Relaxed structures from a DFT study of an O vacancy near the interface of Si2N2O on Si(001)

They can include metastable forms and reference structures, such as a clean host or a free molecule. Learned potentials proposed many of the starting structures, and made any amorphous part.

A periodic cell (H16N100O49Si322, charge +2), relaxed in HSE06:
487
Lattice="11.5491 11.5491 0 -11.5491 11.5491 0 -0.0578 0.2343 28.0609" pbc="T T T"
N -0.123 0.173 0.149
O -4.21 7.489 0.094
O 7.303 7.494 0.076
N -0.223 11.776 0.155
N -8.07 14.754 0.394
N 3.509 14.831 0.391
Si -4.999 11.481 0.692
Si 6.63 11.505 0.699
Si -2.037 15.453 0.737
Si -2.067 4.045 0.795
Si -5.67 7.624 0.869
Si 5.837 7.62 0.859
Si 1.32 7.656 0.869
Si 1.392 11.843 0.866
Si -6.463 15.193 0.93
Si 5.103 15.224 0.939
Si 1.36 19.257 0.933
Si -1.102 7.8 1.02
Si 9.824 11.648 0.993
Si -10.104 11.694 1.03
Si -1.841 11.653 0.978
Si -1.066 19.356 1.023
Si 2.085 3.951 1.183
Si 2.078 15.514 1.159
Si 1.903 9.742 1.975
Si -5.583 9.633 2.109
Si 5.979 9.642 2.085
Si -5.717 13.339 2.134
Si 5.865 13.359 2.127
Si -1.93 17.412 2.093
Si -1.948 2.088 2.228
Si 5.569 5.685 2.179
Si -1.955 5.926 2.19
Si -9.658 9.676 2.167
Si 5.587 17.249 2.193
Si -1.789 9.685 2.257
Si -2.006 13.604 2.26
Si -1.749 21.23 2.285
Si 1.909 5.932 2.374
Si 1.69 13.576 2.415
Si 1.918 17.476 2.38
Si 1.688 2.009 2.453
Si 3.898 9.745 3.348
Si -7.624 9.731 3.424
Si -3.916 17.354 3.445
Si -3.937 5.827 3.503
Si 3.831 13.445 3.484
Si -7.719 13.453 3.512
Si -0.07 5.763 3.637
Si -3.759 9.613 3.579
Si 7.8 9.615 3.565
Si 0.115 9.722 3.593
Si -3.904 13.536 3.605
Si 7.688 13.551 3.582
Si -0.08 17.306 3.612
Si 3.823 5.915 3.692
Si -0.171 13.566 3.746
Si 3.828 17.463 3.697
Si 0.085 21.247 3.703
Si -0.17 2.029 3.776
Si -3.862 3.932 4.915
Si -3.873 7.717 4.946
Si -0.003 7.763 4.927
Si -7.673 7.87 4.942
Si 3.87 7.893 4.902
Si -7.712 11.581 4.91
Si -3.844 11.575 4.917
Si 3.835 11.573 4.875
Si 7.718 11.584 4.9
Si -7.708 15.423 4.881
Si 3.844 15.413 4.867
Si -3.872 15.485 4.904
Si -3.861 19.248 4.909
Si -0.021 11.597 5.003
Si 11.515 11.611 5.046
Si -0.023 19.268 4.968
Si -0.058 3.934 5.078
Si -0.065 15.473 5.051
Si 5.768 11.604 6.24
Si 1.943 3.89 6.288
Si -1.936 7.746 6.305
Si -5.779 7.797 6.33
Si 1.936 7.786 6.274
Si 5.772 7.8 6.29
Si -9.616 11.615 6.316
Si -5.781 11.605 6.268
Si -1.957 11.58 6.329
Si 1.936 11.612 6.29
Si 1.938 15.433 6.269
Si -5.797 15.484 6.256
Si -1.999 15.475 6.339
Si 5.751 15.472 6.253
Si -1.957 19.276 6.32
Si 1.931 19.317 6.294
Si -1.996 3.931 6.355
Si 9.578 11.584 6.35
Si 1.949 5.829 7.617
Si 5.741 5.842 7.636
Si 1.928 13.537 7.647
Si 5.764 13.546 7.607
Si -5.782 13.557 7.614
Si 1.948 17.358 7.622
Si 5.745 17.376 7.646
Si -1.952 5.839 7.698
Si -5.787 9.723 7.68
Si -1.966 9.671 7.69
Si 1.908 9.697 7.657
Si 5.771 9.722 7.655
Si 9.576 9.663 7.693
Si -9.619 13.542 7.665
Si -1.96 13.531 7.661
Si 9.584 13.537 7.676
Si -1.963 17.37 7.703
Si 1.902 21.238 7.667
Si -0.015 1.998 9.001
Si -3.89 5.829 9.032
Si 0.02 5.802 8.985
Si 3.831 5.822 9.016
Si -7.719 9.715 9.03
Si -0.012 9.691 9.019
Si 3.839 9.719 9.014
Si -0.013 13.546 8.991
Si -7.695 13.572 8.999
Si -3.884 13.55 9.01
Si 3.851 13.568 8.99
Si 7.658 13.551 9.014
Si 0.015 17.34 8.985
Si -3.9 17.375 9.033
Si 3.831 17.358 9.02
Si -0.019 21.233 9.025
Si -3.885 9.719 9.057
Si 7.658 9.716 9.055
Si 0.011 7.725 10.322
Si 3.832 7.761 10.329
Si 0.009 19.264 10.322
Si 3.829 19.299 10.333
Si -0.001 3.899 10.398
Si -3.9 7.762 10.358
Si 7.648 7.761 10.357
Si -11.565 11.639 10.364
Si -0.013 11.643 10.359
Si -7.711 11.677 10.369
Si -3.886 11.667 10.405
Si 3.841 11.676 10.363
Si 7.663 11.665 10.405
Si -3.885 15.445 10.413
Si -0.002 15.441 10.398
Si 3.821 15.447 10.417
Si 7.666 15.447 10.414
Si -7.728 15.457 10.416
Si -1.931 7.734 11.632
Si -1.933 19.272 11.632
Si -5.824 7.725 11.703
Si 5.725 7.734 11.703
Si 1.923 7.767 11.69
Si -9.636 11.714 11.72
Si -1.932 11.66 11.72
Si 1.916 11.719 11.716
Si 9.615 11.655 11.723
Si 1.92 19.304 11.692
Si -1.933 3.895 11.761
Si 1.897 3.903 11.812
Si -5.818 11.679 11.768
Si 5.732 11.685 11.767
Si -5.813 15.431 11.787
Si -1.934 15.44 11.76
Si 1.897 15.445 11.813
Si 5.737 15.432 11.788
Si -9.641 9.741 12.946
Si -1.924 9.664 12.939
Si 1.906 9.753 12.948
Si -1.922 21.201 12.937
Si -5.851 9.678 12.976
Si 5.701 9.688 12.979
Si -1.974 5.866 13.052
Si 1.921 5.879 13.107
Si -5.798 17.372 13.1
Si -1.97 17.406 13.056
Si 1.923 17.418 13.113
Si 5.747 17.367 13.109
Si -1.891 1.983 13.172
Si -1.89 13.532 13.174
Si -5.826 13.561 13.248
Si 5.722 13.565 13.25
Si -9.659 13.548 13.255
Si 1.89 13.546 13.26
Si 7.672 9.549 14.195
Si -3.882 9.552 14.193
Si -7.771 9.691 14.324
Si 3.778 9.721 14.325
Si -0.003 9.852 14.269
Si 0 21.375 14.266
Si -0.058 6.013 14.379
Si -0.053 17.541 14.388
Si -3.874 5.784 14.459
Si 3.857 5.815 14.488
Si -3.816 13.491 14.518
Si 7.733 13.498 14.517
Si -3.874 17.325 14.456
Si 3.853 17.351 14.503
Si -0.031 2.046 14.681
Si -7.757 13.535 14.694
Si 3.792 13.541 14.702
Si -0.032 13.597 14.688
Si -3.891 11.372 15.586
Si 7.66 11.377 15.579
Si -3.958 7.761 15.714
Si 3.783 7.826 15.69
Si -0.03 8.028 15.652
Si -3.948 19.3 15.713
Si 3.775 19.352 15.713
Si -0.015 19.551 15.659
Si -0.006 4.205 15.829
Si -3.735 3.899 15.895
Si -7.743 11.434 15.888
Si -0.112 11.51 15.946
Si 3.8 11.454 15.909
Si -3.733 15.44 15.893
Si 0.001 15.743 15.853
Si -0.109 23.042 15.926
Si 3.824 4.013 16.054
Si 3.807 15.555 16.08
Si -2.011 8.254 16.887
Si -5.701 10.685 16.889
Si 5.851 10.687 16.881
Si -1.994 19.775 16.887
Si 1.862 7.914 17.041
Si -5.899 8.176 17.05
Si 5.654 8.173 17.036
Si 9.366 11.128 17.145
Si 1.856 19.409 17.079
Si -9.71 11.076 17.219
Si -2.19 11.137 17.164
Si -5.649 15.202 17.221
Si 5.894 15.216 17.224
Si -1.82 4.442 17.303
Si 1.816 4.668 17.263
Si 1.83 11.128 17.264
Si -1.823 15.979 17.311
Si 1.8 16.19 17.329
N 1.705 6.341 17.957
N 1.913 9.474 17.988
N -2.46 9.608 18.046
N 9.092 9.598 18.023
O 9.275 12.541 18.025
O -2.285 12.558 18.022
N 1.685 17.853 18.034
N 1.917 20.988 17.98
H -1.512 3.383 18.289
N -5.477 13.733 18.267
N 6.079 13.734 18.269
H -1.514 14.919 18.292
O 1.528 3.499 18.408
Si -1.796 6.615 18.428
O 5.32 7.244 18.397
O -6.226 7.26 18.418
Si -1.785 18.145 18.447
O 1.502 15.05 18.495
N -9.604 12.179 18.563
N 1.929 12.204 18.64
N -5.242 16.219 18.623
N 6.294 16.233 18.632
Si -5.4 12.035 18.725
Si 6.149 12.035 18.719
N -3.294 7.178 19.087
N -3.289 18.722 19.084
Si 1.731 2.185 19.313
Si 5.501 5.961 19.389
Si 8.281 8.869 19.428
Si 1.723 13.762 19.438
Si 5.496 17.531 19.42
Si -3.259 8.873 19.47
Si -2.72 13.005 19.504
Si 8.817 12.979 19.497
Si -4.931 14.792 19.518
Si 6.618 14.805 19.508
Si 1.121 6.626 19.577
N -0.521 7.109 19.577
N -6.701 11.208 19.601
N 4.847 11.216 19.591
N -0.535 18.614 19.637
Si 1.675 9.495 19.695
Si -8.24 11.886 19.692
Si 3.313 11.905 19.729
Si 1.107 18.114 19.678
Si 1.665 21.018 19.681
H -3.642 6.694 19.907
O 6.793 9.388 19.904
N -4.076 12.033 19.897
N 7.476 12.004 19.91
N -8.202 13.592 19.93
H -3.652 18.24 19.898
N 4.114 5.118 19.982
O -4.74 9.408 19.95
N 3.364 13.606 19.996
N 8.215 14.537 19.978
N -3.329 14.562 19.985
N 4.101 16.695 20.007
O 0.089 21.233 20.023
O 0.106 9.699 20.07
N 2.113 7.932 20.312
N 2.091 19.473 20.35
O -1.444 12.725 20.461
O 10.051 12.654 20.501
N 1.346 5.352 20.627
N -9.038 10.653 20.626
Si -7.465 14.951 20.632
Si -0.701 8.427 20.691
Si 5.488 10.013 20.72
N 2.565 10.636 20.665
Si 4.106 14.982 20.67
Si -0.697 19.977 20.689
N 0.734 2.491 20.777
O -5.295 6.491 20.829
Si -6.047 10.033 20.763
N 1.325 16.876 20.79
O -5.29 18.02 20.798
N -2.317 8.816 20.929
N 0.794 14.051 20.947
O -5.88 14.647 20.854
O 5.697 14.676 20.856
N -2.314 20.41 20.892
Si 2.973 5.473 21.18
Si 2.984 17.041 21.245
N -6.84 8.614 21.449
N 4.709 8.596 21.438
Si -0.723 2.073 21.538
Si 1.256 3.93 21.535
Si -4.09 11.904 21.614
Si 7.455 11.888 21.625
Si -0.717 13.623 21.599
Si -3.132 14.813 21.694
Si 8.403 14.804 21.678
O -1.535 3.49 21.75
N 2.957 3.864 21.806
Si 3.053 8.124 21.789
O -1.523 15.046 21.802
Si 1.33 15.462 21.791
Si 3.058 19.7 21.814
N 3.045 15.448 21.883
N 5.986 11.125 21.99
N -5.58 11.188 22.01
H -3.877 4.425 22.144
Si 5.893 7.444 22.058
Si -5.659 7.471 22.101
H -3.876 15.986 22.134
O -0.049 8.14 22.159
O -0.067 19.776 22.184
Si 2.422 10.744 22.344
Si -9.157 10.811 22.3
Si 8.659 9.271 22.415
N -2.871 10.987 22.356
N 3.063 6.556 22.473
Si -2.872 9.304 22.468
N 8.613 10.96 22.497
N -3.532 13.328 22.51
N 8.028 13.311 22.522
N 3.037 18.149 22.522
N -4.405 8.517 22.722
N 7.129 8.511 22.681
O -8.005 11.776 22.817
O 1.088 11.44 22.86
O -10.488 11.501 22.863
N 2.511 9.191 23.003
N -9.003 9.281 22.991
O 3.613 11.582 22.98
N 0.67 4.305 23.132
N -0.814 1.48 23.188
N -0.802 12.969 23.217
H 6.59 9.134 23.28
Si 5.155 11.844 23.276
Si -6.463 11.91 23.264
H 6.014 14.084 23.315
N 5.41 6.383 23.425
Si -2.425 12.276 23.415
Si 9.177 12.313 23.418
N 5.159 13.555 23.381
H -5.692 14.204 23.435
N -6.192 6.411 23.465
N -6.504 13.612 23.519
N 0.804 15.803 23.452
H -4.821 8.926 23.557
Si -0.472 8.026 23.711
Si -0.439 19.597 23.742
O -3.646 6.126 23.83
O -3.584 17.648 23.849
Si 3.824 5.984 23.926
N -1.048 6.462 23.923
N -1.811 9.11 23.905
Si 0.813 12.65 23.897
N -1.004 18.036 23.949
N -1.861 20.621 23.889
Si 0.709 1.091 23.952
N 2.212 13.678 23.971
Si 3.759 17.53 23.989
N 2.004 2.257 24.178
Si -0.37 4.982 24.235
Si 1.832 3.945 24.316
Si 3.883 14.145 24.314
N 3.474 4.329 24.384
N 3.512 15.864 24.443
Si -0.23 16.634 24.447
Si -7.805 14.143 24.47
Si -5.049 6.012 24.613
Si -5.001 17.558 24.594
Si 2.077 9.233 24.658
Si 1.907 15.232 24.676
Si 2.183 20.919 24.656
Si -2.396 6 24.792
N 0.858 7.98 24.819
N -6.164 11.368 24.846
N 5.629 11.363 24.848
Si -2.336 17.497 24.825
N -3.034 11.576 24.911
N 0.851 19.785 24.868
N -1.796 4.377 24.962
Si 8.91 9.998 25.032
H 1.444 10.484 24.956
H -9.775 10.714 24.955
N -1.69 15.914 25.035
N 8.856 11.652 25.072
H -6.348 10.423 25.151
H 5.334 10.458 25.196
O 6.579 16.071 25.249
Si -2.341 10.044 25.27
O -4.985 16.086 25.263
N 3.253 6.733 25.365
O -11.245 12.081 25.428
N 3.185 18.347 25.404
O 0.57 12.281 25.458
N 0.937 5.042 25.575
O 6.436 7.193 25.717
O -8.113 9.3 25.747
Si 1.559 6.732 25.781
O -5.131 7.155 25.77
O 3.301 9.254 25.789
N 0.678 17.065 25.886
Si 1.499 18.53 25.887
N 4.197 13.604 25.972
O -3.468 9.215 26.108
Si -6.156 12.531 26.1
Si 5.558 12.57 26.082
N -7.546 13.556 26.077
O -2.649 6.727 26.21
O 8.081 9.248 26.153
N -4.718 13.525 26.154
N 7.019 13.551 26.172
O -2.641 18.283 26.223
O -1.124 10.494 26.255
N -1.775 13.295 26.322
N 1.677 14.787 26.342
Si -3.314 12.538 26.375
N -1.621 2.023 26.523
Si -1.86 3.702 26.505
Si -0.582 12.035 26.535
Si 8.467 12.65 26.506
Si -1.8 14.986 26.461
Si -3.868 7.74 26.602
Si -4.678 15.191 26.618
Si 6.885 15.227 26.623
Si -3.871 19.26 26.605
Si 3.472 7.877 26.653
Si 3.533 19.495 26.659
Si -0.043 1.365 26.784
N 1.207 2.589 26.92
Si 2.98 13.956 27.149
Si 0.788 4.215 27.322
N 1.919 7.413 27.344
Si 0.814 15.941 27.269
N -3.229 4.058 27.448
Si -8.676 13.718 27.364
N -3.185 15.445 27.386
N 1.973 19.221 27.4
O -6.084 11.658 27.476
O 5.569 11.703 27.464
O 5.717 15.737 27.559
O -5.814 15.757 27.576
N -0.829 4.406 27.664
O -6.855 8.008 27.742
O 4.636 7.986 27.733
H -1.581 8.131 27.672
N -0.757 15.524 27.695
H -1.522 19.783 27.666
O 2.42 12.537 27.769
N -3.409 11.847 28.009
N 8.265 11.852 28.038
O -8.951 12.225 27.988

A periodic cell (H16N100O49Si322, charge +1, net moment 1 μB), relaxed in HSE06:
487
Lattice="11.5491 11.5491 0 -11.5491 11.5491 0 -0.0578 0.2343 28.0609" pbc="T T T"
O 7.293 7.523 0.049
O -4.209 7.491 0.096
N -0.113 0.182 0.154
N -0.219 11.77 0.155
N -8.066 14.757 0.397
N 3.512 14.828 0.391
Si -4.998 11.473 0.691
Si 6.651 11.501 0.675
Si -2.043 15.452 0.729
Si -2.063 4.048 0.796
Si 5.844 7.632 0.842
Si -5.669 7.623 0.869
Si 1.32 7.653 0.867
Si 1.397 11.841 0.864
Si -6.458 15.196 0.928
Si 5.106 15.222 0.938
Si 1.355 19.256 0.922
Si -1.1 7.799 1.024
Si -1.837 11.649 0.979
Si 9.824 11.644 0.969
Si -10.102 11.697 1.031
Si -1.075 19.358 1.004
Si 2.088 3.953 1.182
Si 2.08 15.513 1.155
Si 1.906 9.739 1.974
Si -5.582 9.63 2.113
Si 5.985 9.648 2.075
Si -5.716 13.338 2.13
Si 5.872 13.353 2.116
Si -1.932 17.414 2.083
Si -1.947 2.082 2.217
Si 5.575 5.694 2.167
Si -1.952 5.925 2.193
Si -9.659 9.674 2.162
Si 5.587 17.248 2.194
Si -1.785 9.684 2.262
Si -2.005 13.603 2.255
Si -1.748 21.232 2.273
Si 1.911 5.932 2.375
Si 1.694 13.575 2.412
Si 1.916 17.478 2.373
Si 1.692 2.012 2.454
Si 3.905 9.747 3.342
Si -7.626 9.729 3.422
Si -3.914 17.355 3.438
Si -3.937 5.827 3.504
Si 3.837 13.444 3.477
Si -7.717 13.454 3.511
Si -0.067 5.764 3.639
Si -3.756 9.612 3.581
Si 7.804 9.617 3.557
Si 0.119 9.721 3.594
Si -3.903 13.534 3.601
Si 7.691 13.55 3.575
Si -0.082 17.305 3.604
Si 3.83 5.917 3.685
Si -0.169 13.566 3.741
Si 3.825 17.463 3.693
Si 0.083 21.245 3.696
Si -0.172 2.027 3.77
Si -3.861 3.929 4.912
Si -3.871 7.716 4.948
Si 0 7.763 4.929
Si -7.674 7.87 4.941
Si 3.874 7.894 4.897
Si -7.711 11.581 4.908
Si -3.842 11.576 4.918
Si 3.837 11.574 4.871
Si 7.72 11.584 4.895
Si -7.704 15.425 4.878
Si 3.845 15.412 4.863
Si -3.871 15.485 4.898
Si -3.859 19.249 4.903
Si -0.019 11.598 5.002
Si 11.516 11.609 5.041
Si -0.064 15.474 5.046
Si -0.023 19.267 4.962
Si -0.058 3.931 5.075
Si 5.771 11.604 6.236
Si 5.752 15.472 6.25
Si 1.945 3.89 6.284
Si -1.935 7.746 6.306
Si -5.779 7.796 6.33
Si 1.941 7.786 6.272
Si 5.775 7.8 6.287
Si -9.616 11.614 6.313
Si -5.781 11.605 6.268
Si -1.955 11.58 6.329
Si 1.938 11.613 6.288
Si 9.579 11.584 6.346
Si 1.939 15.433 6.265
Si -5.795 15.485 6.254
Si -1.999 15.474 6.335
Si -1.956 19.276 6.316
Si 1.929 19.317 6.291
Si -1.996 3.93 6.353
Si 1.95 5.828 7.615
Si 5.742 5.843 7.634
Si 1.929 13.538 7.646
Si 5.764 13.546 7.605
Si -5.782 13.557 7.613
Si 1.948 17.358 7.62
Si 5.745 17.375 7.645
Si -1.951 5.838 7.698
Si -5.787 9.723 7.68
Si -1.965 9.672 7.69
Si 1.91 9.698 7.655
Si 5.772 9.722 7.652
Si 9.577 9.663 7.691
Si -9.618 13.542 7.662
Si -1.959 13.533 7.659
Si 9.585 13.536 7.674
Si -1.963 17.37 7.7
Si 1.902 21.238 7.665
Si -0.014 1.998 9
Si -3.89 5.828 9.031
Si 0.021 5.801 8.985
Si 3.832 5.821 9.014
Si -7.719 9.715 9.03
Si -0.01 9.691 9.019
Si 3.84 9.719 9.013
Si -0.013 13.547 8.99
Si -7.694 13.572 8.998
Si -3.884 13.551 9.01
Si 3.851 13.569 8.989
Si 7.658 13.551 9.013
Si 0.015 17.34 8.984
Si -3.899 17.375 9.031
Si 3.831 17.357 9.018
Si -0.018 21.234 9.024
Si -3.885 9.719 9.057
Si 7.659 9.716 9.053
Si 0.012 7.724 10.321
Si 3.832 7.761 10.327
Si 0.009 19.264 10.321
Si 3.829 19.299 10.332
Si -0.001 3.899 10.398
Si -3.9 7.762 10.357
Si 7.649 7.761 10.356
Si -11.564 11.639 10.364
Si -0.013 11.644 10.359
Si -7.711 11.677 10.369
Si -3.886 11.668 10.405
Si 3.842 11.676 10.363
Si 7.663 11.665 10.404
Si -3.885 15.445 10.413
Si -0.002 15.442 10.398
Si 3.821 15.447 10.418
Si 7.666 15.447 10.414
Si -7.728 15.457 10.416
Si -1.931 7.733 11.632
Si -1.932 19.273 11.633
Si -5.824 7.726 11.703
Si 5.726 7.734 11.702
Si 1.924 7.767 11.69
Si -9.636 11.714 11.721
Si -1.932 11.66 11.72
Si 1.916 11.719 11.716
Si 9.616 11.655 11.724
Si 1.92 19.304 11.692
Si -1.933 3.894 11.761
Si 1.898 3.902 11.812
Si -5.819 11.68 11.768
Si 5.733 11.685 11.767
Si -5.812 15.432 11.788
Si -1.934 15.441 11.761
Si 1.897 15.446 11.814
Si 5.737 15.432 11.789
Si -9.642 9.741 12.948
Si -1.923 9.664 12.94
Si 1.907 9.752 12.948
Si -1.922 21.202 12.939
Si -5.851 9.678 12.977
Si 5.701 9.687 12.979
Si -1.974 5.866 13.052
Si 1.923 5.879 13.107
Si -5.798 17.373 13.102
Si -1.971 17.407 13.058
Si 1.921 17.419 13.114
Si 5.746 17.368 13.11
Si -1.892 1.983 13.173
Si -1.891 13.532 13.176
Si -5.827 13.562 13.249
Si -9.659 13.548 13.256
Si 1.89 13.547 13.261
Si 5.722 13.564 13.251
Si 7.671 9.549 14.196
Si -3.882 9.553 14.194
Si -7.772 9.692 14.325
Si 3.778 9.72 14.325
Si -0.002 9.851 14.27
Si -0.001 21.374 14.269
Si -0.058 6.012 14.379
Si -0.055 17.543 14.391
Si -3.874 5.783 14.46
Si 3.858 5.816 14.491
Si -3.816 13.493 14.52
Si 7.733 13.496 14.521
Si -3.874 17.329 14.461
Si 3.852 17.352 14.504
Si -0.032 2.045 14.683
Si -7.758 13.534 14.696
Si 3.792 13.541 14.703
Si -0.033 13.598 14.69
Si -3.892 11.373 15.587
Si 7.66 11.373 15.584
Si -3.959 7.761 15.715
Si 3.784 7.827 15.693
Si -0.03 8.027 15.653
Si -3.948 19.304 15.719
Si 3.772 19.354 15.715
Si -0.022 19.553 15.665
Si -0.006 4.205 15.83
Si -3.738 3.898 15.896
Si -7.746 11.434 15.891
Si -0.111 11.51 15.947
Si 3.8 11.452 15.909
Si -3.734 15.443 15.896
Si -0.001 15.744 15.855
Si -0.112 23.042 15.93
Si 3.823 4.013 16.057
Si 3.805 15.556 16.081
Si -2.011 8.252 16.888
Si -5.703 10.686 16.891
Si 5.849 10.69 16.887
Si -2 19.784 16.901
Si 1.862 7.913 17.043
Si 5.654 8.177 17.042
Si -5.901 8.177 17.051
Si 1.851 19.41 17.083
Si -9.714 11.076 17.225
Si -2.19 11.137 17.165
Si 9.363 11.128 17.155
Si -5.65 15.205 17.226
Si 5.891 15.217 17.227
Si -1.822 4.442 17.303
Si 1.814 4.666 17.268
Si 1.832 11.127 17.266
Si -1.825 15.985 17.314
Si 1.799 16.192 17.331
N 1.705 6.34 17.958
N 1.911 9.472 17.986
N -2.46 9.608 18.044
N 9.093 9.602 18.038
O -2.285 12.557 18.021
O 9.274 12.553 18.011
N 1.683 17.854 18.033
N 1.91 20.988 17.983
H -1.508 3.384 18.286
N -5.476 13.734 18.267
N 6.075 13.738 18.266
H -1.515 14.919 18.289
O 1.524 3.497 18.409
Si -1.795 6.614 18.429
O 5.318 7.243 18.396
O -6.226 7.26 18.417
O 1.504 15.047 18.492
Si -1.784 18.15 18.456
N -9.605 12.182 18.564
N 1.933 12.205 18.637
N -5.243 16.221 18.626
N 6.294 16.236 18.629
Si -5.401 12.037 18.729
Si 6.149 12.039 18.725
N -3.294 7.178 19.084
N -3.286 18.727 19.092
Si 1.725 2.186 19.323
Si 5.503 5.966 19.398
Si 1.727 13.761 19.439
Si 5.494 17.53 19.42
Si -3.26 8.872 19.47
Si 8.296 8.872 19.466
Si -2.719 13.005 19.504
Si 8.819 12.987 19.49
Si -4.931 14.794 19.52
Si 6.623 14.807 19.508
Si 1.124 6.625 19.582
N -0.52 7.106 19.576
N -6.702 11.21 19.603
N 4.85 11.211 19.592
N -0.534 18.614 19.636
Si 1.675 9.492 19.695
Si -8.242 11.887 19.695
Si 3.318 11.901 19.731
Si 1.107 18.116 19.682
Si 1.659 21.014 19.687
H -3.645 6.692 19.902
O -4.74 9.41 19.946
O 6.802 9.38 19.932
N -4.075 12.033 19.897
N 7.479 12.01 19.894
N -8.202 13.594 19.93
H -3.646 18.244 19.907
N 4.115 5.119 19.986
N 3.366 13.605 19.996
N 8.218 14.544 19.973
N -3.329 14.561 19.985
N 4.1 16.694 20.005
O 0.086 21.22 20.034
O 0.105 9.695 20.064
N 2.116 7.931 20.313
N 2.103 19.47 20.344
O -1.442 12.724 20.459
O 10.065 12.667 20.475
N 1.348 5.35 20.629
N -9.04 10.652 20.624
Si -7.465 14.952 20.636
Si -0.7 8.425 20.69
Si 5.5 10.017 20.741
N 2.56 10.635 20.659
Si 4.109 14.979 20.674
Si -0.706 19.968 20.712
N 0.734 2.487 20.785
O -5.294 6.492 20.827
O 6.261 6.478 20.797
Si -6.047 10.032 20.765
N 1.327 16.875 20.788
N -2.316 8.814 20.928
N 0.795 14.051 20.944
O -5.88 14.644 20.854
O 5.7 14.682 20.852
N -2.318 20.398 20.927
Si 2.974 5.473 21.186
Si 2.984 17.041 21.244
N -6.837 8.613 21.447
N 4.718 8.594 21.441
Si -0.73 2.064 21.548
Si 1.254 3.927 21.539
Si -4.088 11.903 21.615
Si 7.48 11.883 21.617
Si -0.715 13.622 21.598
O -1.533 3.49 21.748
Si -3.132 14.813 21.695
Si 8.403 14.794 21.684
N 2.957 3.864 21.809
Si 3.065 8.127 21.791
O -1.522 15.044 21.8
Si 1.33 15.462 21.792
Si 3.059 19.7 21.814
N 3.045 15.448 21.882
N 6.003 11.134 21.982
N -5.576 11.187 22.011
H -3.87 4.426 22.137
Si -5.658 7.468 22.101
Si 5.917 7.453 22.071
H -3.877 15.985 22.13
O -0.05 8.136 22.157
O -0.039 19.73 22.178
Si 2.431 10.747 22.34
Si -9.155 10.814 22.299
N -2.868 10.985 22.353
N 8.657 10.974 22.434
N 3.058 6.558 22.477
Si -2.871 9.302 22.468
Si 8.682 9.287 22.486
N -3.529 13.326 22.51
N 8.027 13.311 22.52
N 3.043 18.149 22.521
N 7.18 8.446 22.73
N -4.405 8.517 22.719
O -8 11.786 22.797
O 1.095 11.442 22.856
O -10.48 11.503 22.865
O 3.625 11.598 22.941
N 2.516 9.195 23.002
N -8.992 9.286 22.989
N 0.672 4.307 23.134
N -0.822 1.474 23.19
N -0.8 12.966 23.215
Si -6.464 11.91 23.263
Si 5.171 11.852 23.261
N 5.413 6.368 23.421
Si -2.421 12.273 23.413
Si 9.158 12.271 23.443
N 5.148 13.568 23.363
H 6.021 14.075 23.353
N 0.8 15.8 23.448
N -6.188 6.409 23.465
N -6.499 13.611 23.525
H -5.679 14.196 23.474
H -4.822 8.929 23.552
Si -0.471 8.02 23.71
H 6.845 8.693 23.66
Si -0.45 19.611 23.741
O -3.644 6.132 23.834
Si 0.699 1.095 23.947
Si 3.825 5.988 23.927
N -1.048 6.458 23.923
N -1.81 9.106 23.903
Si 0.817 12.649 23.895
O -3.594 17.591 23.874
N -1.816 20.652 23.901
N 2.209 13.681 23.972
Si 3.762 17.528 23.99
N -1.009 18.04 23.959
N 2.007 2.259 24.176
Si -0.371 4.977 24.237
Si 1.834 3.945 24.316
Si 3.88 14.146 24.309
N 3.476 4.33 24.389
N 3.507 15.865 24.442
Si -0.235 16.637 24.441
Si -7.804 14.143 24.473
Si -5.046 6.014 24.616
Si -5.018 17.488 24.596
Si 2.074 9.235 24.656
Si 1.902 15.237 24.68
Si 2.178 20.911 24.654
Si -2.395 5.998 24.796
N 0.857 7.979 24.816
N -6.177 11.356 24.843
N 5.639 11.409 24.827
Si -2.337 17.506 24.843
H 1.427 10.481 24.944
N -3.03 11.57 24.909
N 0.872 19.76 24.852
N -1.796 4.378 24.97
H -9.787 10.702 24.959
N -1.685 15.915 25.043
H -6.384 10.413 25.142
H 5.729 10.455 25.138
N 8.838 11.63 25.057
O -5.018 16 25.231
Si -2.336 10.039 25.267
Si 9.259 9.958 25.338
O 6.583 16.078 25.258
N 3.25 6.737 25.365
O -11.227 12.091 25.43
N 3.2 18.337 25.412
O 0.571 12.279 25.456
N 0.938 5.04 25.576
O -8.11 9.294 25.743
Si 1.556 6.732 25.778
O 6.383 7.075 25.755
O -5.13 7.162 25.77
O 3.277 9.258 25.801
N 0.694 17.05 25.877
Si 1.508 18.521 25.878
O 7.912 9.216 25.974
N 4.203 13.61 25.969
O -3.464 9.216 26.111
Si -6.162 12.512 26.103
Si 5.569 12.579 26.075
N -7.542 13.551 26.082
O -2.646 6.731 26.212
N -4.72 13.496 26.166
N 7.028 13.562 26.185
O -2.664 18.295 26.228
O -1.12 10.489 26.254
N -1.774 13.287 26.325
N 1.678 14.776 26.345
Si -3.31 12.524 26.377
N -1.616 2.027 26.537
Si -1.858 3.698 26.512
Si -0.579 12.03 26.533
Si 8.48 12.625 26.452
Si -1.798 14.981 26.457
Si -3.866 7.741 26.603
Si -4.682 15.164 26.611
Si 6.892 15.229 26.631
Si -3.918 19.281 26.554
Si 3.465 7.881 26.653
Si 3.536 19.493 26.658
Si -0.042 1.366 26.781
N 1.212 2.591 26.927
Si 2.986 13.951 27.145
Si 0.791 4.216 27.321
N 1.911 7.406 27.345
Si 0.814 15.934 27.265
Si -8.674 13.72 27.366
N -3.188 15.432 27.378
N 1.976 19.212 27.397
N -3.224 4.074 27.456
O -6.087 11.637 27.479
O 5.577 11.703 27.454
O -5.807 15.747 27.574
O 5.723 15.749 27.565
N -0.824 4.412 27.669
O -6.855 8.014 27.746
O 4.616 7.996 27.745
H -1.582 8.133 27.679
N -0.758 15.52 27.696
H -1.534 19.795 27.651
O 2.427 12.533 27.771
N -3.405 11.834 28.012
N 8.274 11.842 28.016
O -8.94 12.229 27.999
